Relaxed structures: amorphous Hf88Ba12 oxynitride with 41% N

A learned potential made each cell by melting and quenching, and DFT then relaxed it at 0 K.

A cell of the glass, with its volume free (Ba5Hf33N24O35), relaxed in r2SCAN+rVV10:
97
Lattice="11.0052 0 0 0 11.0052 0 0 0 11.0052" pbc="T T T"
O 8.47 6.118 0.222
Hf 1.859 6.002 0.443
Hf 0.541 2.475 0.467
Hf 4.948 7.119 0.604
Hf 6.74 4.362 0.667
N 8.859 9.285 0.672
Hf 10.867 9.251 0.842
Ba 3.981 10.971 0.949
N 2.44 3.729 1.309
N 5.305 3.122 1.509
Hf 9.667 5.121 1.702
O 0.263 0.742 1.826
N 5.996 5.87 1.831
N 3.347 6.449 1.946
O 5.182 8.674 1.855
N 10.59 3.26 2.066
O 8.028 1.076 2.191
N 7.965 4.087 2.354
N 0.591 5.834 2.407
Hf 4.275 4.638 2.618
N 0.279 8.918 2.797
Hf 1.282 4.023 3.031
Ba 7.515 9.492 3.024
O 2.997 9.893 2.985
O 5.458 0.399 3.062
Hf 9.681 1.76 3.192
Hf 6.512 2.204 3.167
N 9.021 6.603 3.155
Hf 3.885 8.077 3.349
Hf 1.141 10.704 3.377
Hf 7.146 5.7 3.535
Hf 10.854 7.179 3.738
O 2.489 1.441 3.799
O 5.739 4.109 4.103
O 5.443 6.937 4.211
N 2.979 4.239 4.356
N 10.368 0.277 4.502
O 8.188 2.285 4.452
O 0.166 3.063 4.537
Hf 4.066 0.242 4.679
O 2.567 7.497 4.896
O 4.504 9.234 4.954
O 5.571 1.713 5.057
N 1.945 10.468 5.366
O 0.324 6.076 5.476
O 7.537 6.133 5.542
Hf 1.651 2.195 5.591
Ba 9.218 4.266 5.787
Hf 2.41 5.638 5.774
Hf 4.816 3.432 5.918
Hf 5.984 7.137 6.217
O 10.284 8.522 6.203
Hf 0.092 10.497 6.203
O 3.502 1.812 6.32
Hf 2.931 8.959 6.443
Ba 7.656 1.062 6.556
O 4.275 5.483 6.566
O 6.705 3.536 6.714
N 6.914 8.938 6.686
O 1.847 3.908 6.807
O 4.228 10.539 6.948
O 0.565 1.397 7.087
Hf 10.995 6.86 7.372
O 4.471 7.988 7.584
Hf 8.729 8.937 7.583
N 1.981 7.137 7.685
N 10.511 4.957 7.919
O 1.456 9.834 7.874
O 9.785 10.698 7.861
O 4.567 3.165 8.121
O 6.234 6.154 8.058
O 5.997 0.536 8.411
Hf 4.059 1.101 8.36
Hf 5.678 9.497 8.408
Hf 6.289 4.257 8.562
Hf 1.148 3.894 8.725
Hf 3.935 6.234 8.759
N 9.335 7.366 8.774
Hf 0.503 0.533 9.069
O 7.667 9.654 9.143
O 3.805 10.092 9.405
N 1.89 2.098 9.625
N 2.544 4.925 9.646
Hf 9.375 5.157 9.59
Hf 2.096 8.811 9.557
N 7.825 3.775 9.781
O 10.241 1.539 10.213
O 4.614 1.673 10.241
O 6.026 8.127 10.153
N 5.133 5.038 10.257
N 3.298 7.354 10.356
Hf 8.072 8.011 10.396
Ba 7.823 0.876 10.574
Hf 3.758 3.41 10.646
N 1.117 10.28 10.565
N 10.943 4.459 10.687
O 0.678 7.618 10.899

A cell of the glass, with its volume free (Ba4Hf36N26O37), relaxed in r2SCAN+rVV10:
103
Lattice="11.2185 0 0 0 11.2185 0 0 0 11.2185" pbc="T T T"
O 9.663 5.366 0.009
Hf 8.785 1.849 0.097
O 1.355 4.545 0.174
O 10.548 2.783 0.297
O 4.616 9.354 0.348
O 4.682 2.691 0.413
Hf 5.835 7.466 0.351
Hf 9.066 7.239 0.593
Hf 6.117 4.002 0.793
N 2.251 7.593 0.822
O 8.977 11.202 0.805
O 4.61 5.521 0.995
N 10.71 8.197 1.155
O 7.329 2.232 1.502
Hf 10.616 10.327 1.522
Ba 6.372 10.981 1.505
Hf 11.059 4.353 1.558
Hf 3.563 8.891 2.047
Ba 2.643 1.777 2.067
N 8.18 6.791 2.354
N 5.381 7.796 2.389
O 1.702 9.632 2.509
Hf 0.819 7.683 2.711
N 11.158 0.604 2.763
N 9.466 3.65 2.839
N 6.302 4.443 2.885
O 4.175 10.682 2.884
Hf 4.67 5.829 2.974
O 0.953 3.42 3.051
N 0.014 5.817 3.214
Hf 7.571 2.87 3.388
O 3.526 4.263 3.597
N 2.824 6.869 3.647
Hf 9.222 5.694 3.714
Hf 7.064 7.98 3.72
O 7.563 9.907 3.707
N 10.805 8.835 3.816
Hf 10.641 2.159 3.922
O 6.211 1.45 4.091
Hf 0.802 10.54 4.207
Hf 1.819 5.002 4.321
O 8.763 1.589 4.541
N 2.009 1.002 4.584
Hf 3.824 11.093 4.872
N 8.577 7.197 5.066
Hf 7.388 0.13 5.228
N 5.683 7.279 5.257
N 2.58 9.448 5.253
O 8.417 4.427 5.395
O 10.525 10.85 5.541
Hf 9.818 8.949 5.594
Ba 5.077 3.456 5.701
Hf 3.513 7.418 5.657
O 11.14 2.834 5.819
N 5.555 10.563 5.892
O 2.424 3.814 5.981
O 1.803 6.265 6.137
Hf 1.873 1.83 6.411
N 3.855 1.345 6.475
Hf 7.599 6.077 6.507
O 8.014 9.68 6.485
Hf 5.979 8.831 6.875
O 7.113 1.306 6.977
Hf 9.894 3.961 6.965
O 4.186 5.78 7.031
N 11.165 8.455 7.069
Hf 1.793 9.388 7.187
N 3.89 8.606 7.424
O 1.419 0.08 7.52
N 9.276 5.853 7.697
Hf 5.111 0.492 7.767
Hf 2.416 4.934 7.791
N 6.879 4.536 8.015
O 0.329 4.606 7.973
O 6.799 7.252 7.982
Hf 11.082 6.777 8.184
O 2.073 2.867 8.434
Hf 7.379 2.479 8.559
Hf 5.308 5.833 8.728
O 5.925 9.896 8.668
O 5.398 2.264 8.751
N 9.383 3.279 8.792
Ba 8.77 9.919 9.109
O 11.051 1.281 9.244
N 1.638 6.55 9.245
O 2.038 9.345 9.276
N 3.705 0.275 9.381
N 3.807 4.573 9.44
Hf 8.404 5.071 9.513
Hf 4.115 9.278 9.466
Hf 1.511 0.205 9.657
Hf 0.336 3.079 9.717
O 7.839 0.953 9.813
O 10.221 7.674 9.776
Hf 3.704 2.46 9.854
N 4.522 7.256 10.028
O 7.528 3.424 10.572
O 6.782 5.771 10.727
Hf 0.82 8.329 10.726
O 1.909 1.911 10.762
Hf 2.844 5.95 10.818
N 0.516 10.356 11.076
O 7.562 8.458 11.177

A cell of the glass, with its volume free (Ba5Hf33N24O35), relaxed in r2SCAN+rVV10:
97
Lattice="11.0303 0 0 0 11.0303 0 0 0 11.0303" pbc="T T T"
O 5.679 1.187 0.083
Hf 1.121 2.17 0.107
N 3.253 2.202 0.19
N 8.857 6.697 0.614
Hf 9.961 4.803 0.75
O 6.905 9.43 0.949
Hf 2.07 6.76 0.958
N 8.304 2.121 1.207
N 10.945 0.865 1.359
N 5.681 3.662 1.512
N 2.993 4.938 1.479
N 0.536 3.566 1.561
O 6.005 6.9 1.682
Hf 5.072 8.868 1.748
Hf 4.529 1.848 1.837
O 0.365 7.34 2.047
N 4.07 10.794 2.009
O 3.454 7.611 2.223
Ba 1.451 9.955 2.282
Hf 4.833 5.411 2.45
Hf 7.848 6.325 2.379
Hf 10.175 2.383 2.591
N 9.004 4.552 2.579
Hf 7.305 3.149 2.884
O 3.131 2.236 3.234
Hf 1.915 3.843 3.339
O 5.864 1.527 3.457
O 8.797 7.569 3.535
Ba 8.112 10.193 3.538
O 5.681 9.283 3.724
O 8.526 1.772 3.846
N 6.626 5.066 3.751
Hf 10.698 6.907 3.874
O 3.677 5.024 3.98
Hf 4.566 10.844 4.113
O 1.075 5.534 4.223
N 10.963 3.013 4.372
O 0.612 8.403 4.663
O 10.537 0.185 4.877
N 2.942 10.052 5.096
Ba 4.76 3.19 5.188
Ba 3.101 7.073 5.29
O 2.209 3.419 5.532
Hf 7.76 5.392 5.533
Hf 9.533 1.873 5.605
O 9.928 5.819 5.621
Hf 0.78 10.065 5.807
O 8.027 3.472 5.936
Hf 0.476 4.351 5.975
O 5.282 0.26 6.059
O 8.135 7.483 6.172
O 5.894 5.636 6.474
O 8.433 0.577 6.892
Hf 3.804 10.076 7.042
O 10.638 2.771 7.068
O 1.876 5.558 7.077
O 4.711 8.229 7.06
N 10.642 9.313 7.291
Hf 6.577 7.587 7.432
O 1.841 10.89 7.41
O 5.099 2.543 7.553
Hf 9.669 6.901 7.554
Hf 6.465 0.869 7.783
Ba 2.415 2.24 7.81
O 6.979 9.593 7.802
Hf 6.263 4.133 8.029
N 7.955 5.56 7.992
O 10.573 5.065 8.115
O 2.611 8.675 8.185
Hf 8.982 9.959 8.268
N 7.435 2.566 8.731
Hf 9.339 3.433 8.706
N 4.859 10.898 8.766
O 0.256 7.456 8.857
Hf 1.358 5.688 8.982
Hf 1.022 9.674 9.038
N 8.666 7.909 9.114
N 6.019 7.525 9.427
Hf 3.994 7.825 9.369
O 7.773 0.096 9.631
O 1.862 3.825 9.721
N 10.44 2.138 9.885
N 5.682 4.564 9.89
Hf 7.574 6.191 9.986
Hf 6.428 9.562 10.031
O 1.908 0.226 10.084
N 3.049 6.235 10.112
N 10.188 9.948 10.062
N 8.552 4.314 10.434
Hf 3.889 0.2 10.575
Hf 10.295 7.886 10.651
Hf 6.896 2.882 10.821
Hf 3.712 4.219 10.751
N 4.412 9.182 10.816
O 0.371 5.964 10.886
O 1.375 8.528 10.903
Hf 9.444 0.75 10.959

A cell of the glass, with its volume free (Ba5Hf35N26O36), relaxed in r2SCAN+rVV10:
102
Lattice="11.2274 0 0 0 11.2274 0 0 0 11.2274" pbc="T T T"
O 2.182 9.26 0.058
Hf 1.106 11.114 0.111
N 8.506 6.89 0.469
Hf 9.732 2.331 0.639
Hf 6.162 2.484 0.555
Hf 6.588 10.204 0.673
N 10.703 9.268 0.932
Hf 3.535 5.063 0.998
O 0.056 6.621 1.283
N 10.825 0.721 1.368
N 2.995 7.053 1.413
N 5.743 0.627 1.54
N 2.511 0.935 1.558
N 7.998 2.444 1.573
N 4.905 9.188 1.599
N 4.801 3.519 1.671
Hf 1.291 8.337 1.708
N 2.081 3.828 1.9
Hf 9.52 7.604 2.083
O 8.103 9.529 2.202
Ba 7.344 4.94 2.273
O 10.698 3.119 2.369
Hf 0.349 4.872 2.403
Hf 4.043 11.052 2.518
Hf 10.049 10.528 2.585
Hf 1.006 1.787 2.764
N 2.533 9.587 2.879
O 9.675 5.645 3.046
Hf 3.91 7.924 3.05
O 10.919 8.723 3.303
Hf 3.761 3.404 3.547
O 5.939 7.217 3.589
N 3.744 5.537 3.816
O 1.846 7.54 3.84
N 0.325 0.091 3.92
O 8.58 7.628 3.932
Ba 6.902 1.555 4.003
O 4.225 1.261 4.054
Hf 7.161 8.996 4.078
O 5.202 9.796 4.155
O 0.732 5.066 4.347
N 1.965 2.606 4.515
O 5.628 3.846 4.489
O 8.587 10.567 4.631
Hf 1.21 9.418 4.675
Hf 5.526 5.83 4.959
Hf 9.415 6.046 5.055
Hf 2.267 6.114 5.2
O 10.087 2.631 5.347
Hf 10.585 0.718 5.677
Hf 2.77 1.068 5.737
N 2.828 10.174 5.742
N 7.538 5.648 5.83
O 4.2 7.173 5.926
Hf 4.646 9.233 6.001
Hf 0.6 3.55 6.087
O 10.928 9.839 6.128
N 6.864 8.763 6.164
N 10.532 5.205 6.51
O 1.409 7.54 6.513
O 9.515 7.647 6.528
O 2.242 4.694 6.636
Hf 8.924 9.727 6.654
N 0.924 1.28 6.839
O 3.914 1.732 7.143
N 9.322 0.481 7.406
Hf 7.734 6.994 7.399
Ba 8.495 3.519 7.635
Hf 11.17 6.737 7.625
O 4.876 10.346 7.625
O 6.682 1.65 8.247
O 11.211 3.307 8.212
Ba 1.96 9.591 8.327
Ba 3.651 5.771 8.547
O 6.094 6.899 8.517
N 8.131 9.399 8.575
Hf 11.04 1.282 8.701
Hf 4.804 0.945 8.775
Hf 6.01 9.13 8.878
N 8.609 5.967 9.012
Hf 7.957 0.381 9.099
O 4.005 8.351 9.204
N 0.758 5.894 9.308
O 10.517 7.94 9.271
N 11.196 10.698 9.656
O 9.278 1.871 9.817
O 3.073 0.465 9.948
Hf 0.806 3.972 9.913
N 6.059 10.875 9.949
O 4.827 2.378 10.219
Hf 9.78 9.468 10.302
Hf 10.1 6.249 10.438
Hf 6.95 6.259 10.377
N 0.99 1.947 10.476
O 2.794 4.187 10.495
O 6.274 8.329 10.759
O 6.891 4.365 10.979
O 4.84 6.168 10.989
O 8.433 10.818 11.035
Hf 3.001 2.15 11.181
O 10.462 4.298 11.169
Hf 4.084 8.172 11.224

A cell of the glass, with its volume free (Ba4Hf34N24O36), relaxed in r2SCAN+rVV10:
98
Lattice="11.197 0 0 0 11.197 0 0 0 11.197" pbc="T T T"
N 5.107 7.786 0.072
O 0.779 7.909 0.063
Hf 5.135 9.83 0.064
Ba 2.855 4.032 0.255
O 7.081 10.207 0.542
O 8.121 3.815 0.603
N 0.821 11.156 0.674
Ba 8.114 7.879 1.017
O 10.653 2.416 1.111
O 3.016 6.585 1.235
O 5.126 4.696 1.401
Hf 0.886 9.245 1.563
Hf 8.623 1.884 1.671
O 6.556 2.085 1.807
O 10.181 9.189 1.838
Hf 4.964 6.659 1.875
O 4.57 10.454 1.965
Hf 4.672 1.298 2.052
N 2.629 1.827 2.253
Ba 10.332 4.989 2.341
Hf 0.501 1.105 2.352
O 7.088 6.018 2.424
Hf 6.685 4.053 2.621
O 1.769 4.658 2.724
O 6.143 8.249 2.742
N 9.616 0.709 3.076
O 1.668 8.16 3.096
N 8.574 3.309 3.27
O 0.801 10.559 3.352
O 8.837 7.884 3.559
Hf 9.594 9.808 3.698
Hf 5.509 9.858 3.711
O 4.985 3.316 3.798
O 5.488 0.682 3.916
Hf 2.235 3.068 3.891
Hf 1.996 6.347 3.925
N 4.302 6.615 3.993
O 0.35 2.494 4.072
O 0.062 6.136 4.41
Hf 7.246 7.126 4.355
O 7.69 10.306 4.367
Hf 9.469 2.099 4.643
O 6.707 5.077 4.695
N 3.753 9.626 4.692
Hf 1.688 9.436 4.859
Hf 4.603 4.957 5.086
O 2.63 4.659 5.181
O 3.349 1.961 5.343
N 10.696 9.149 5.296
Hf 5.506 1.977 5.441
N 6.279 8.586 5.644
N 7.51 1.523 5.806
N 2.078 7.556 5.843
Hf 4.277 8.03 5.817
N 8.48 6.506 6.094
Hf 10.5 7.107 6.097
Hf 6.954 10.625 6.24
O 10.23 0.952 6.317
N 9.338 3.497 6.406
Hf 7.713 4.69 6.479
O 5.587 3.749 6.583
N 1.622 10.597 6.697
O 4.371 6.033 6.838
O 5.19 0.619 6.965
Hf 2.518 1.198 6.962
Hf 10.607 10.272 7.054
O 1.298 2.639 7.217
Hf 8.673 1.59 7.525
N 0.336 5.692 7.472
Hf 10.968 3.781 7.597
Hf 2.187 6.443 7.639
N 8.357 10.667 7.671
N 10.294 8.31 7.835
O 4.127 8.649 7.758
Ba 7.494 7.803 8.201
Hf 4.998 4.81 8.416
Hf 2.638 9.676 8.399
N 7.121 4.944 8.596
O 3.191 0.493 8.759
O 1.659 7.968 8.869
O 4.436 3.049 9.009
Hf 5.238 1.21 9.144
N 9.882 2.852 9.143
N 0.011 10.759 9.143
N 7.249 1.733 9.175
N 3.397 5.827 9.346
O 5.952 10.414 9.4
Hf 10.887 8.81 9.662
Hf 8.042 3.513 9.856
Hf 7.908 10.779 9.998
O 8.919 9.02 10.104
O 1.534 2.099 10.232
Hf 10.914 1.308 10.389
N 3.07 9.651 10.512
Hf 3.092 7.459 10.653
Hf 2.579 0.489 10.856
O 9.009 0.845 11.088
N 4.559 1.003 11.156

A cell of the glass, with its volume free (Ba5Hf35N26O36), relaxed in r2SCAN+rVV10:
102
Lattice="11.2653 0 0 0 11.2653 0 0 0 11.2653" pbc="T T T"
O 8.979 3.203 0.032
N 5.278 6.742 0.107
Hf 0.168 9.373 0.061
O 4.029 10.576 0.127
Hf 3.244 7.368 0.294
O 9.302 9.334 0.377
N 6.384 4.08 0.541
Hf 8.283 5.12 0.592
O 2.2 5.687 0.577
Hf 0.685 1.464 0.709
N 6.579 9.617 0.793
Hf 3.858 1.253 0.884
Hf 8.21 10.977 0.869
O 9.944 0.889 1.053
O 7.83 6.999 1.352
O 11.063 7.896 1.407
O 7.379 1.613 1.533
O 0.561 10.661 1.649
O 2.208 1.329 2.02
Hf 9.462 2.53 2.175
O 4.223 2.929 2.215
Hf 5.757 6.583 2.152
N 4.075 7.868 2.24
N 0.199 2.883 2.264
Ba 0.262 5.57 2.324
Hf 9.365 8.305 2.348
Hf 5.311 9.555 2.353
O 4.542 0.153 2.5
Hf 6.299 3.278 2.487
N 8.286 4.219 2.618
O 8.738 10.277 2.856
Hf 2.35 3.055 3.175
O 6.576 7.991 3.325
Hf 10.745 10.944 3.376
O 5.798 5.056 3.471
O 9.223 1.307 3.816
O 9.432 6.758 3.782
N 10.786 9.01 3.937
O 2.118 4.85 4.002
O 6.375 1.913 4.069
O 6.062 10.283 4.146
Hf 4.668 0.824 4.396
Hf 8.351 5.047 4.579
Hf 7.718 0.104 4.758
N 3.108 2.213 4.845
Ba 2.369 8.229 4.786
O 9.99 4.005 5.026
N 0.128 0.635 5.12
Hf 6.771 8.365 5.313
N 3.277 10.699 5.284
Hf 9.833 8.055 5.484
N 8.405 9.568 5.664
Hf 10.023 2.063 5.778
Ba 4.339 4.676 5.773
Hf 1.982 0.843 5.876
N 7.962 6.759 5.961
N 7.243 4.093 6.089
O 5.786 0.483 6.18
N 8.383 1.107 6.405
N 5.086 8.521 6.394
Ba 0.703 4.951 6.601
O 0.102 7.766 6.775
O 2.754 6.78 7.015
Hf 4.396 10.415 7.004
Hf 6.858 2.362 7.06
O 4.916 2.807 7.435
Hf 7.603 5.467 7.618
N 10.578 2.403 7.776
N 2.291 0.688 7.868
N 9.616 5.258 8.11
O 5.58 5.786 8.116
Hf 4.528 7.521 8.104
O 2.948 9.211 8.116
Ba 9.288 10.484 8.315
O 2.137 3.379 8.36
Hf 1.542 7.727 8.575
N 4.532 0.135 8.808
N 7.603 3.16 8.841
Hf 0.87 1.762 8.928
Hf 3.845 2.163 8.958
O 0.735 5.935 9.126
O 8.454 8.182 9.167
Hf 9.713 3.588 9.272
O 11.031 8.442 9.433
N 5.664 8.775 9.365
O 3.223 6.701 9.547
Hf 9.849 6.731 9.498
Hf 2.683 10.64 9.737
N 7.609 5.898 10
O 3.885 3.984 10.096
Hf 1.878 4.585 10.115
O 0.407 11.205 10.091
N 7.651 0.299 10.235
Hf 5.574 5.137 10.229
Hf 5.753 10.639 10.224
N 0.345 3.148 10.428
N 2.476 1.409 10.604
Hf 7.078 7.937 10.627
O 5.24 1.73 10.691
Hf 7.188 2.282 10.689
N 2.037 8.816 10.656
O 10.108 5.651 11.151
